Relaxed point defects in Ru4SeS7 (R3)

Each is one defect in a periodic cell, named by the atoms that it adds and removes. Nearby atoms may have rearranged, and its site needn't be the most stable one. Unless it was free, the lattice is the bulk crystal's, which may come from another functional.

Ru in place of one Se atom (Ru17S28Se3, charge +3, atomic moments summing to 1 μB), loosely relaxed in r2SCAN:
48
Lattice="0 0 9.7717 0 9.3007 3.2572 -8.0546 -4.6503 3.2572" pbc="T T T"
S -0.005 4.653 2.742
Ru -6.004 -1.175 3.24
Ru -1.986 5.79 3.238
S -6.932 -2.991 4.513
S -3.155 0.536 4.5
S -2.894 4.02 4.497
S -4.926 -0.53 5.245
S -0.891 6.435 5.233
S -1.127 2.994 5.268
S -4.049 6.953 6.031
Ru -4.03 -2.321 6.503
Ru -6.077 1.144 6.497
Ru -1.969 1.151 6.478
Ru -4.024 4.683 6.508
Ru -1.954 8.158 6.511
Ru -8.051 -2.428 6.56
Se -4.05 2.337 7.026
S -7.187 2.85 7.739
S -6.014 -2.192 7.774
S -2.897 -0.632 7.757
S -2.024 4.779 7.772
S -6.047 -0.109 8.489
S -0.902 1.813 8.512
S -5.143 5.298 8.503
S -2.036 6.839 8.498
S -4.004 2.305 9.292
S -8.053 -4.613 9.38
Ru -6.084 -3.502 9.742
Ru -0.007 7.022 9.694
Ru -8.054 0.009 9.762
Ru -4.026 0.038 9.767
Ru -0.001 0.002 9.753
Ru -6.092 3.51 9.768
Ru -2.047 3.476 9.763
Se -0.001 4.657 10.247
Se -4.011 -2.31 10.288
Ru -8.051 4.599 10.432
S -7.16 -1.801 11.019
S -1.994 0.139 11.019
S -6.937 1.66 11.001
S -3.142 5.167 11.016
S -1.13 7.618 11.747
S -5.133 0.637 11.768
S -2.018 2.194 11.755
S -4.903 4.119 11.774
Ru -4.026 2.32 13.02
S -6.046 2.456 14.274
S -6.036 4.532 15.008

Ru in place of one Se atom (Ru17S28Se3, charge +1, atomic moments summing to 1 μB), loosely relaxed in r2SCAN:
48
Lattice="0 0 9.7717 0 9.3007 3.2572 -8.0546 -4.6503 3.2572" pbc="T T T"
S -0.004 4.647 2.751
Ru -6.01 -1.183 3.248
Ru -1.999 -1.144 3.24
Ru -1.98 5.79 3.246
Ru -0.003 2.266 3.271
S -6.931 -2.984 4.512
S -3.133 0.54 4.504
S -2.893 4.019 4.501
S -4.928 -0.526 5.249
S -0.888 6.444 5.242
S -1.122 2.97 5.264
S -4.045 6.955 6.034
Ru -4.028 -2.322 6.504
Ru -6.077 1.151 6.498
Ru -1.993 1.161 6.499
Ru -4.023 4.684 6.51
Se -4.038 2.333 7.022
Ru 0 9.241 7.117
S -7.181 2.85 7.746
S -6.036 -2.206 7.78
S -2.898 -0.628 7.761
S -2.02 4.781 7.774
S -6.046 -0.111 8.487
S -0.903 1.804 8.507
S -5.136 5.297 8.502
S -2.023 6.852 8.506
S -4.009 2.303 9.296
Ru -6.067 -3.478 9.764
Ru -8.053 0.007 9.76
Ru -4.023 0.033 9.767
Ru -0.002 0.001 9.756
Ru -6.05 3.504 9.754
Ru -2.05 3.474 9.763
Se -4.019 -2.319 10.282
Se -0.003 4.648 10.256
S -7.161 -1.803 11.025
S -2.007 0.134 11.017
S -6.944 1.684 11.012
S -3.137 5.168 11.021
S -5.144 0.637 11.768
S -2.017 2.202 11.75
S -4.918 4.133 11.774
S -1.122 7.616 11.758
S -8.047 4.652 12.562
Ru -8.053 2.345 13.006
Ru -4.025 2.326 13.014
S -6.047 2.452 14.282
S -6.042 4.541 15.007

Ru in place of one Se atom (Ru17S28Se3, charge -1, atomic moments summing to 1 μB), loosely relaxed in r2SCAN:
48
Lattice="0 0 9.7717 0 9.3007 3.2572 -8.0546 -4.6503 3.2572" pbc="T T T"
Ru -0.002 -0.002 0.005
S -2.014 0.12 1.268
S -2.007 2.214 1.996
S -0.002 4.655 2.768
Ru -6.017 -1.186 3.244
Ru -1.98 5.802 3.247
Ru -2.062 -1.18 3.254
Ru -4.025 2.329 3.256
Ru -0.002 2.374 3.278
S -6.937 -2.966 4.522
S -3.117 0.529 4.499
S -2.9 4.03 4.503
S -4.942 -0.531 5.254
S -1.102 2.966 5.259
S -0.905 6.447 5.262
S -4.055 6.947 6.029
Ru -4.029 -2.324 6.513
Ru -6.076 1.156 6.501
Ru -1.989 1.155 6.487
Ru -4.034 4.681 6.51
Ru -0.006 4.655 6.513
Se -4.021 2.326 7.009
S -6.06 -2.219 7.775
S -2.903 -0.623 7.761
S -7.162 2.85 7.767
S -2.025 4.77 7.78
S -6.043 -0.106 8.496
S -0.901 1.789 8.505
S -5.137 5.287 8.515
S -2.022 6.87 8.509
S -3.992 2.294 9.293
Ru -6.068 -3.493 9.755
Ru -4.017 0.03 9.765
Ru -5.989 3.466 9.762
Ru -2.037 3.464 9.761
Ru -0.003 7.01 9.765
Se -4.037 -2.326 10.265
Ru -8.051 4.602 10.284
Se 0 4.661 10.266
S -7.16 -1.811 11.02
S -6.945 1.714 11.012
S -3.123 5.166 11.022
S -5.135 0.633 11.769
S -4.923 4.118 11.773
S -1.108 7.617 11.762
S -8.049 4.64 12.47
S -6.057 2.447 14.285
S -6.049 4.545 15.011

Ru in place of one Se atom (Ru17S28Se3, charge -3, atomic moments summing to 0.9 μB), loosely relaxed in r2SCAN:
48
Lattice="0 0 9.7717 0 9.3007 3.2572 -8.0546 -4.6503 3.2572" pbc="T T T"
Ru -0.005 0.003 0.005
S -2.015 0.099 1.26
Ru -6.016 -1.191 3.25
Ru -1.977 5.798 3.244
Ru -2.061 -1.177 3.251
S -6.986 -2.942 4.517
S -3.083 0.539 4.487
S -2.94 4.042 4.491
S -4.972 -0.554 5.264
S -1.062 2.947 5.279
S -0.932 6.419 5.266
S -8.054 0.01 6.049
S -4.061 6.949 6.054
Ru -8.045 -2.285 6.529
Ru -4.021 -2.322 6.51
Ru -1.988 1.149 6.498
Ru -6.079 1.158 6.502
Ru -4.031 4.684 6.508
Se -4.021 2.327 6.984
Ru -0.019 9.266 7.006
S -6.055 -2.247 7.756
S -2.937 -0.608 7.751
S -7.133 2.868 7.768
S -2.023 4.736 7.764
S -6.041 -0.076 8.509
S -0.935 1.775 8.514
S -5.086 5.264 8.535
S -2.019 6.903 8.519
S -0.008 9.285 9.193
S -4.001 2.3 9.314
Ru -6.069 -3.495 9.747
Ru -8.052 0.004 9.767
Ru -4.018 0.029 9.763
Ru -5.986 3.468 9.777
Ru -2.047 3.464 9.764
Se -0.003 4.658 10.247
S -7.126 -1.787 11.013
S -6.978 1.725 11.001
S -3.086 5.189 11.013
S -5.101 0.61 11.788
S -2.016 2.246 11.78
S -4.961 4.101 11.783
S -1.069 7.602 11.776
Ru -4.027 2.327 13.025
Ru -8.053 2.36 13.019
Se -4.034 6.971 13.507
S -6.055 2.414 14.272
S -6.048 4.581 15.021

Ru in place of one S atom (Ru17S27Se4, charge +2), loosely relaxed in r2SCAN:
48
Lattice="0 0 9.7717 0 9.3007 3.2572 -8.0546 -4.6503 3.2572" pbc="T T T"
Ru -0.002 0.001 0.007
S -2.011 2.175 2.014
S -4.036 -2.326 2.746
Ru -6.008 -1.193 3.234
Ru -1.974 5.78 3.242
Ru -4.03 2.326 3.264
S -6.92 -2.961 4.503
S -3.142 0.498 4.503
S -6.045 2.465 4.532
S -2.887 4.008 4.482
S -1.119 2.928 5.248
S -0.906 6.446 5.219
S -4.931 -0.533 5.252
S -8.052 -0.024 6.021
Ru -8.045 -2.289 6.509
Ru -4.055 -2.313 6.545
Ru -1.975 1.124 6.492
Ru -6.074 1.151 6.49
Ru -0.046 4.634 6.528
Ru -3.95 4.685 6.515
Ru -2.041 8.1 6.467
Se -4.011 2.31 6.999
S -6.057 -2.181 7.791
S -2.896 -0.63 7.777
S -7.151 2.841 7.761
Ru -2.009 4.913 7.764
S -5.997 -0.102 8.483
S -0.909 1.799 8.483
S -5.15 5.29 8.532
S -2.021 6.951 8.595
S -4.031 2.311 9.275
Ru -6.078 -3.496 9.749
Ru -2.064 3.536 9.663
Ru -4.008 0.046 9.768
Ru -5.999 3.46 9.751
Se -8.05 4.645 10.259
S -7.15 -1.823 11.02
S -2.023 0.106 11.034
S -6.901 1.7 11.023
S -3.155 5.171 11.046
S -5.144 0.635 11.766
S -4.925 4.111 11.766
S -1.102 7.614 11.777
S -8.044 4.635 12.538
Ru -8.026 2.379 13.05
Se -8.039 0.01 13.517
Se -4.023 6.976 13.515
S -6.077 4.545 14.995

Ru in place of one S atom (Ru17S27Se4, charge +4), loosely relaxed in r2SCAN:
48
Lattice="0 0 9.7717 0 9.3007 3.2572 -8.0546 -4.6503 3.2572" pbc="T T T"
S -2.01 2.167 2.018
S -4.064 -2.318 2.738
Ru -6.011 -1.193 3.234
Ru -1.971 5.779 3.247
S -6.918 -2.962 4.5
S -3.16 0.506 4.502
S -2.883 4.01 4.492
S -4.923 -0.534 5.243
S -0.893 6.437 5.207
S -1.127 2.935 5.253
S -8.047 -0.021 6.027
Ru -8.046 -2.291 6.503
Ru -1.975 1.122 6.491
Ru -6.078 1.156 6.491
Ru -8.048 4.639 6.518
Ru -3.93 4.714 6.543
Ru -0.052 4.658 6.544
Ru -2.053 8.042 6.513
Se -4.005 2.322 7.008
S -6.06 -2.173 7.778
S -2.893 -0.627 7.79
S -7.148 2.84 7.76
Ru -2.006 4.946 7.802
S -5.985 -0.106 8.47
S -0.907 1.8 8.48
S -5.172 5.272 8.524
S -2.016 7.031 8.602
S -4.029 2.31 9.279
Ru -6.085 -3.498 9.744
Ru -6.003 3.46 9.747
Ru -2.061 3.524 9.689
Ru -0.021 7.011 9.746
Ru -4.019 0.036 9.76
Ru -3.99 6.953 9.761
Se -8.048 4.645 10.257
S -7.159 -1.817 11.023
S -2.024 0.108 11.036
S -6.89 1.706 11.014
S -3.144 5.157 11.062
S -5.149 0.639 11.767
S -4.925 4.115 11.765
S -1.106 7.608 11.774
S -8.037 4.641 12.531
Ru -4.036 2.323 13.031
Se -8.037 -0.01 13.53
Se -4.025 6.97 13.51
S -6.034 2.468 14.294
S -6.088 4.538 14.977

Ru in place of one S atom (Ru17S27Se4, charge -2), loosely relaxed in r2SCAN:
48
Lattice="0 0 9.7717 0 9.3007 3.2572 -8.0546 -4.6503 3.2572" pbc="T T T"
Ru -5.997 -1.186 3.247
Ru -2.051 -1.174 3.159
Ru -1.972 5.794 3.243
Ru -4.006 2.325 3.265
Ru -0.019 2.369 3.252
Se -0.006 -0.001 3.731
S -6.944 -2.949 4.505
S -3.103 0.508 4.497
S -5.994 2.428 4.543
S -2.905 4.031 4.505
S -0.917 6.443 5.243
S -4.95 -0.555 5.273
S -1.101 2.967 5.266
S -6.022 4.56 5.263
S -8.047 -0.014 6.031
S -4.012 6.969 6.036
Ru -6.069 1.134 6.508
Ru -1.974 1.137 6.498
Ru -4.038 4.701 6.488
Ru -4.095 -2.352 6.554
Se -4.024 2.34 6.993
S -6.099 -2.216 7.801
S -2.917 -0.626 7.75
S -7.144 2.855 7.753
S -2.012 4.827 7.794
S -6.062 -0.088 8.513
S -0.916 1.798 8.511
S -5.137 5.287 8.525
Ru -2.012 6.896 8.523
S -4.014 2.325 9.286
Ru -4.026 0.055 9.741
Ru -6.093 -3.505 9.767
Ru -8.029 0.008 9.763
Ru -6.002 3.469 9.759
Ru -2.05 3.46 9.765
Se -4.035 -2.311 10.246
S -7.144 -1.795 11.015
S -2.018 0.134 10.984
S -6.941 1.709 11.022
S -3.121 5.181 11.003
S -2.012 2.229 11.747
S -5.113 0.638 11.776
S -4.942 4.11 11.784
S -1.085 7.598 11.773
S -8.053 4.625 12.549
Ru -8.044 -4.642 13.013
Ru -7.991 2.35 13.049
Se -8.049 0.002 13.508

Ru in place of one S atom (Ru17S27Se4, charge -4), loosely relaxed in r2SCAN:
48
Lattice="0 0 9.7717 0 9.3007 3.2572 -8.0546 -4.6503 3.2572" pbc="T T T"
S -2.02 0.09 1.263
S -2.016 2.233 2.047
S -4.032 -2.324 2.791
Ru -6 -1.179 3.243
Ru -2.052 -1.18 3.24
Ru -1.975 5.791 3.248
Ru -4.022 2.326 3.272
Se -0.002 0 3.718
S -6.983 -2.933 4.488
S -3.082 0.53 4.498
S -2.955 4.053 4.486
S -4.966 -0.554 5.271
S -1.049 2.96 5.289
S -0.94 6.411 5.28
S -8.047 -0.015 6.049
Ru -8.051 -2.289 6.52
Ru -4.039 -2.323 6.522
Ru -6.066 1.142 6.492
Ru -1.976 1.151 6.502
Ru -4.101 4.724 6.469
Se -4.023 2.358 6.975
S -6.028 -2.248 7.747
S -2.945 -0.609 7.738
S -7.111 2.879 7.739
Ru -2.013 4.754 7.74
S -5.989 -0.059 8.49
S -0.967 1.793 8.535
S -5.08 5.271 8.516
S -2.018 6.809 8.487
S -4.026 2.326 9.314
S -0.002 9.282 9.31
Ru -6.087 -3.498 9.747
Ru -7.961 0.03 9.742
Ru -4.01 0.05 9.752
Ru -0.014 0.014 9.762
Ru -5.999 3.47 9.758
Ru -2.059 3.453 9.832
Se -4.03 -2.314 10.229
Se -0.017 4.648 10.223
S -7.09 -1.764 10.997
S -6.956 1.726 11.002
S -3.085 5.19 11.021
S -5.073 0.621 11.789
S -4.971 4.094 11.789
S -1.059 7.59 11.786
Ru -8.038 2.359 13.024
S -6.063 2.404 14.267
S -6.095 4.592 15.003

Ru in place of one S atom (Ru17S27Se4, charge +3, atomic moments summing to 1 μB), loosely relaxed in r2SCAN:
48
Lattice="0 0 9.7717 0 9.3007 3.2572 -8.0546 -4.6503 3.2572" pbc="T T T"
S -2.012 2.174 2.016
S -4.047 -2.323 2.742
Ru -6.011 -1.193 3.239
Ru -1.975 5.781 3.246
Ru -4.034 2.324 3.263
Ru 0.001 9.293 3.265
S -6.919 -2.965 4.501
S -3.149 0.502 4.502
S -6.037 2.47 4.531
S -2.884 4.008 4.485
S -4.923 -0.534 5.247
S -1.126 2.928 5.249
S -0.899 6.441 5.218
S -8.052 -0.019 6.024
Ru -8.045 -2.286 6.503
Ru -6.073 1.149 6.489
Ru -1.978 1.121 6.494
Ru -0.056 4.633 6.54
Ru -3.938 4.693 6.529
Ru -2.047 8.082 6.484
Se -4.009 2.314 7.005
S -6.064 -2.174 7.789
S -2.894 -0.631 7.786
S -7.149 2.837 7.759
Ru -2.012 4.951 7.79
S -5.992 -0.102 8.477
S -0.9 1.796 8.478
S -5.163 5.278 8.527
S -2.02 7.01 8.599
S -4.033 2.312 9.276
Ru -6.076 -3.502 9.744
Ru -2.058 3.525 9.664
Ru -4.014 0.044 9.764
Ru -6.006 3.46 9.752
Ru -4.024 6.966 9.788
Se -8.051 4.648 10.255
S -7.147 -1.825 11.023
S -2.023 0.11 11.034
S -6.896 1.697 11.017
S -3.143 5.16 11.052
S -5.146 0.634 11.768
S -4.922 4.111 11.762
S -1.103 7.608 11.777
S -8.041 4.64 12.53
Ru -8.051 2.371 13.024
Se -8.038 0.001 13.524
Se -4.025 6.975 13.513
S -6.083 4.541 14.987

Ru in place of one S atom (Ru17S27Se4, charge +1, atomic moments summing to 1 μB), loosely relaxed in r2SCAN:
48
Lattice="0 0 9.7717 0 9.3007 3.2572 -8.0546 -4.6503 3.2572" pbc="T T T"
S -2.013 2.184 2.01
S -4.036 -2.321 2.755
Ru -6.009 -1.193 3.238
Ru -2.047 -1.17 3.218
Ru -1.975 5.779 3.243
Ru -4.028 2.328 3.261
S -6.926 -2.959 4.505
S -3.141 0.509 4.504
S -2.885 4.013 4.497
S -0.908 6.442 5.238
S -4.932 -0.53 5.252
S -1.115 2.938 5.252
S -8.05 -0.023 6.023
Ru -8.045 -2.289 6.512
Ru -4.053 -2.321 6.54
Ru -1.975 1.128 6.491
Ru -6.074 1.152 6.491
Ru -0.004 4.632 6.521
Ru -3.987 4.69 6.522
Se -4.016 2.317 7
S -6.049 -2.184 7.782
S -2.898 -0.632 7.771
S -7.159 2.841 7.762
Ru -2.007 4.897 7.753
S -5.994 -0.102 8.478
S -0.908 1.798 8.488
S -5.146 5.286 8.53
S -2.007 6.951 8.545
S -4.028 2.307 9.28
Ru -2.068 3.5 9.711
Ru -6.078 -3.496 9.75
Ru -4.012 0.042 9.764
Ru -0.005 0.005 9.77
Ru -5.999 3.456 9.753
Se -8.049 4.649 10.259
S -7.151 -1.823 11.021
S -2.019 0.115 11.028
S -6.901 1.696 11.026
S -3.145 5.168 11.033
S -5.141 0.636 11.769
S -4.924 4.116 11.767
S -1.106 7.613 11.776
S -8.045 4.634 12.539
Ru -8.03 2.375 13.053
Se -8.053 0.005 13.516
Se -4.023 6.975 13.517
S -6.049 2.46 14.295
S -6.076 4.543 14.991

Ru in place of one S atom (Ru17S27Se4, charge -1, atomic moments summing to 1 μB), loosely relaxed in r2SCAN:
48
Lattice="0 0 9.7717 0 9.3007 3.2572 -8.0546 -4.6503 3.2572" pbc="T T T"
Ru -5.999 -1.181 3.243
Ru -1.968 5.797 3.238
Ru -4.008 2.326 3.262
Ru -0.013 2.371 3.251
Se -0.008 0.003 3.737
S -6.936 -2.95 4.504
S -3.118 0.508 4.509
S -5.997 2.441 4.546
S -2.899 4.029 4.506
S -0.906 6.451 5.244
S -4.939 -0.533 5.259
S -1.107 2.97 5.258
S -6.025 4.546 5.252
S -8.046 -0.009 6.025
S -4.013 6.967 6.029
Ru -2.045 8.119 6.446
Ru -4.085 -2.323 6.538
Ru -6.065 1.138 6.51
Ru -1.973 1.139 6.5
Ru -4.044 4.697 6.482
Se -4.023 2.339 7.001
S -6.103 -2.208 7.808
S -2.905 -0.619 7.757
S -7.153 2.852 7.755
S -2.023 4.77 7.777
S -6.055 -0.105 8.509
S -0.903 1.803 8.51
S -5.153 5.291 8.516
Ru -2.025 6.824 8.551
S -4.017 2.322 9.283
Ru -4.027 0.052 9.748
Ru -6.085 -3.507 9.769
Ru -8.027 0.015 9.758
Ru -6.004 3.471 9.753
Ru -2.047 3.455 9.767
Se -4.029 -2.31 10.254
S -7.148 -1.802 11.017
S -2.016 0.139 11.003
S -6.927 1.71 11.018
S -3.125 5.18 11.011
S -5.122 0.642 11.77
S -2.011 2.224 11.753
S -4.933 4.118 11.774
S -1.101 7.61 11.769
S -8.049 4.64 12.543
Ru -8.047 -4.643 13.014
Ru -8.007 2.372 13.034
Se -8.047 0.006 13.516

Ru in place of one S atom (Ru17S27Se4, charge -3, atomic moments summing to 0.9 μB), loosely relaxed in r2SCAN:
48
Lattice="0 0 9.7717 0 9.3007 3.2572 -8.0546 -4.6503 3.2572" pbc="T T T"
S -4.02 -2.321 2.79
Ru -6.005 -1.182 3.245
Ru -2.054 -1.179 3.197
Ru -0.008 2.369 3.25
Ru -1.975 5.796 3.242
Ru -4.011 2.322 3.261
Se 0.001 0 3.713
S -6.978 -2.935 4.489
S -3.071 0.525 4.488
S -5.991 2.407 4.533
S -2.938 4.044 4.489
S -4.986 -0.556 5.276
S -1.068 2.955 5.272
S -6.027 4.572 5.265
S -0.941 6.427 5.253
S -8.05 -0.006 6.048
Ru -4.093 -2.332 6.531
Ru -6.072 1.139 6.512
Ru -1.97 1.137 6.498
Ru -4.042 4.712 6.491
Se -4.022 2.344 6.975
S -2.943 -0.614 7.739
S -7.115 2.873 7.748
S -6.097 -2.235 7.792
S -2.004 4.782 7.786
S -6.054 -0.076 8.516
S -0.939 1.785 8.521
S -5.114 5.275 8.527
Ru -2.008 6.843 8.541
S -4.02 2.323 9.303
Ru -4.025 0.052 9.744
Ru -6.086 -3.504 9.77
Ru -8.026 0.006 9.756
Ru -6.002 3.468 9.757
Ru -2.051 3.461 9.768
Se -4.03 -2.312 10.234
S -7.119 -1.784 11.009
S -2.017 0.113 10.985
S -6.964 1.722 11.014
S -3.096 5.199 11.003
S -5.084 0.623 11.79
S -2.012 2.247 11.763
S -4.965 4.093 11.788
S -1.061 7.593 11.793
S -8.05 4.639 12.557
Ru -8.049 -4.64 13.012
Ru -8.005 2.371 13.034
Se -8.048 0.004 13.497

Se in place of one Ru atom (Ru15S28Se5, charge +2), loosely relaxed in r2SCAN:
48
Lattice="0 0 9.7717 0 9.3007 3.2572 -8.0546 -4.6503 3.2572" pbc="T T T"
S 0 4.626 2.761
Ru -5.998 -1.179 3.237
Ru -2.064 -1.169 3.237
Ru -1.984 5.779 3.238
Se -0.002 -0.001 3.742
S -3.135 0.513 4.508
S -2.879 4.003 4.504
S -6.847 -2.829 4.584
S -4.904 -0.527 5.245
S -5.879 4.529 5.16
S -1.112 2.959 5.25
S -0.927 6.429 5.252
S -4.021 6.964 6.018
Ru -8.043 -2.29 6.505
Ru -6.071 1.13 6.495
Ru -1.973 1.142 6.498
Ru -4.01 4.692 6.504
Se -4.023 2.323 7.004
S -6.048 -2.204 7.777
S -2.891 -0.641 7.761
S -7.086 2.69 7.84
S -2.018 4.797 7.78
S -0.977 1.932 8.427
S -6.044 -0.143 8.487
S -5.145 5.286 8.506
S -2.013 6.859 8.492
S -4.033 2.308 9.272
Ru -8.052 -0.005 9.767
Ru -4.04 0.03 9.751
Se 0 -0.001 9.763
Ru -6.009 3.448 9.751
Ru -2.064 3.472 9.753
Ru -4.027 6.973 9.764
Ru -0.005 7.009 9.753
Se -0.001 4.655 10.259
S -7.132 -1.807 11.016
S -6.927 1.688 11.019
S -3.157 5.157 11.021
S -2.188 0.13 11.109
S -2.02 2.201 11.745
S -1.184 7.482 11.683
S -5.158 0.645 11.759
S -4.925 4.114 11.76
S -8.051 4.632 12.533
Ru -4.028 2.321 13.024
Ru -6.07 5.773 13.014
Se -4.033 6.97 13.515
S -6.044 2.455 14.295

Se in place of one Ru atom (Ru15S28Se5, charge +4, atomic moments summing to 1.8 μB), loosely relaxed in r2SCAN:
48
Lattice="0 0 9.7717 0 9.3007 3.2572 -8.0546 -4.6503 3.2572" pbc="T T T"
Ru -6.008 -1.182 3.233
Ru -2.054 -1.172 3.232
Ru -1.972 5.781 3.24
Se -0.007 0.003 3.746
S -3.144 0.519 4.506
S -2.872 3.997 4.506
S -6.843 -2.813 4.592
S -1.105 2.96 5.242
S -5.873 4.531 5.153
S -0.929 6.443 5.247
S -4.897 -0.528 5.255
S -8.049 -0.025 6.012
S -4.023 6.967 6.014
Ru -8.047 -2.296 6.49
Ru -6.075 1.143 6.5
Ru -1.968 1.138 6.51
Ru 0 4.644 6.51
Ru -4.025 4.696 6.504
Se -4.022 2.331 7.006
S -6.049 -2.203 7.775
S -2.902 -0.646 7.762
S -2.023 4.81 7.773
S -7.052 2.651 7.873
S -1.009 1.967 8.395
S -6.042 -0.158 8.497
S -5.136 5.294 8.503
S -2.014 6.858 8.494
S -4.034 2.302 9.268
Ru -4.025 0.027 9.75
Ru -6.015 3.454 9.737
Ru -2.058 3.458 9.749
Ru -4.026 6.971 9.768
Se -0.005 4.656 10.262
S -7.131 -1.82 11.02
S -6.933 1.686 11.024
S -3.162 5.153 11.014
S -2.195 0.128 11.117
S -1.19 7.465 11.673
S -5.167 0.652 11.758
S -2.024 2.198 11.754
S -4.919 4.108 11.761
S -8.046 4.63 12.532
Ru -4.028 2.322 13.025
Ru -8.053 2.368 13.023
Ru -6.079 5.777 13.02
Se 0 9.299 13.021
Se -4.029 6.968 13.518
S -6.04 2.458 14.287

Se in place of one Ru atom (Ru15S28Se5, charge +3, atomic moments summing to 0.9 μB), loosely relaxed in r2SCAN:
48
Lattice="0 0 9.7717 0 9.3007 3.2572 -8.0546 -4.6503 3.2572" pbc="T T T"
Ru -6.004 -1.19 3.24
Ru -2.058 -1.171 3.237
Ru -1.977 5.786 3.234
Se -0.002 -0.002 3.746
S -3.137 0.513 4.506
S -6.041 2.455 4.527
S -2.873 4 4.501
S -6.843 -2.81 4.597
S -1.11 2.96 5.248
S -5.878 4.536 5.153
S -4.898 -0.524 5.251
S -0.92 6.43 5.253
S -8.052 -0.021 6.013
S -4.021 6.965 6.017
Ru -8.048 -2.294 6.491
Ru -6.072 1.132 6.498
Ru -1.978 1.139 6.496
Ru 0.001 4.644 6.511
Ru -4.024 4.695 6.504
Se -4.024 2.327 7.006
S -6.049 -2.205 7.778
S -2.899 -0.637 7.759
S -7.081 2.696 7.84
S -2.022 4.798 7.776
S -0.983 1.925 8.426
S -6.045 -0.148 8.491
S -5.136 5.283 8.507
S -2.014 6.857 8.491
S -4.031 2.309 9.271
Ru -4.028 0.031 9.748
Se -0.001 0 9.764
Ru -6.007 3.455 9.751
Ru -2.056 3.469 9.753
Ru -4.026 6.972 9.767
Se -0.001 4.655 10.259
S -7.14 -1.808 11.014
S -6.927 1.685 11.017
S -3.163 5.15 11.016
S -2.193 0.122 11.117
S -2.025 2.199 11.744
S -1.188 7.459 11.669
S -5.165 0.646 11.763
S -4.924 4.111 11.761
S -8.051 4.638 12.534
Ru -4.029 2.322 13.026
Ru -8.052 2.369 13.02
Ru -6.071 5.775 13.016
Se -4.031 6.972 13.517

Se in place of one Ru atom (Ru15S28Se5, charge +5, atomic moments summing to 0.9 μB), loosely relaxed in r2SCAN:
48
Lattice="0 0 9.7717 0 9.3007 3.2572 -8.0546 -4.6503 3.2572" pbc="T T T"
Ru -6.018 -1.191 3.234
Ru -2.049 -1.173 3.226
Ru -1.964 5.789 3.239
Se -0.006 0.001 3.749
S -3.143 0.52 4.508
S -2.866 3.995 4.503
S -6.836 -2.791 4.607
S -1.103 2.964 5.241
S -0.922 6.442 5.249
S -4.892 -0.525 5.255
S -8.045 -0.022 6.01
S -4.026 6.969 6.013
Ru -8.051 -2.302 6.478
Ru -6.069 1.143 6.498
Ru -1.968 1.137 6.509
Ru 0 4.644 6.512
Ru -4.043 4.7 6.508
Se -4.022 2.333 7.008
S -6.045 -2.202 7.779
S -2.907 -0.644 7.754
S -2.026 4.81 7.771
S -7.049 2.653 7.869
S -1.013 1.964 8.4
S -6.041 -0.16 8.498
S -5.13 5.29 8.512
S -2.018 6.854 8.491
S -4.035 2.302 9.267
Ru -4.007 0.026 9.743
Ru -6.017 3.456 9.739
Se 0 0 9.765
Ru -2.061 3.458 9.751
Ru -4.025 6.97 9.769
Se -0.009 4.658 10.262
S -7.138 -1.821 11.018
S -6.933 1.68 11.024
S -3.168 5.149 11.014
S -2.208 0.121 11.128
S -1.195 7.442 11.659
S -5.171 0.653 11.762
S -2.027 2.2 11.756
S -4.92 4.104 11.76
S -8.047 4.637 12.532
Ru -4.027 2.322 13.026
Ru -8.049 2.38 13.031
Ru -6.081 5.778 13.025
Se -4.027 6.968 13.52
S -6.038 2.454 14.286
S -5.863 4.537 14.914

S in place of one Ru atom (Ru15S29Se4, charge +2), loosely relaxed in r2SCAN:
48
Lattice="0 0 9.7717 0 9.3007 3.2572 -8.0546 -4.6503 3.2572" pbc="T T T"
Ru -6 -1.181 3.226
Ru -2.057 -1.169 3.22
Se -0.001 0 3.73
S -3.135 0.514 4.494
S -2.878 4.004 4.489
S -6.858 -2.846 4.553
S -4.903 -0.528 5.237
S -1.107 2.957 5.237
S -0.922 6.436 5.233
S -8.051 -0.022 6.003
S -4.02 6.967 6.004
Ru -8.044 -2.292 6.482
Ru -6.07 1.136 6.487
Ru -1.97 1.138 6.491
Ru -4.019 4.695 6.487
Se -4.022 2.326 6.993
S -6.05 -2.205 7.762
S -2.884 -0.642 7.755
S -7.093 2.715 7.81
S -2.019 4.796 7.764
S -0.971 1.908 8.43
S -6.042 -0.142 8.479
S -5.152 5.289 8.487
S -2.013 6.86 8.481
S -4.033 2.308 9.258
Ru -4.034 0.031 9.743
Ru -6.011 3.454 9.732
Ru -2.058 3.464 9.737
Ru -0.002 7.014 9.749
Ru -8.052 -0.005 9.754
Ru -4.027 6.972 9.755
Se -0.001 4.655 10.247
S -7.134 -1.808 11.009
S -6.929 1.691 11.005
S -3.157 5.155 11.005
S -2.165 0.13 11.085
S -5.16 0.649 11.749
S -2.021 2.192 11.727
S -4.927 4.113 11.748
S -1.172 7.502 11.686
S -8.051 4.633 12.523
S -8.048 -4.638 12.999
Ru -4.029 2.324 13.013
Ru -6.073 5.777 13.01
Ru -1.978 5.782 12.993
Se -4.029 6.972 13.503
S -6.047 2.461 14.29
S -5.9 4.536 14.932
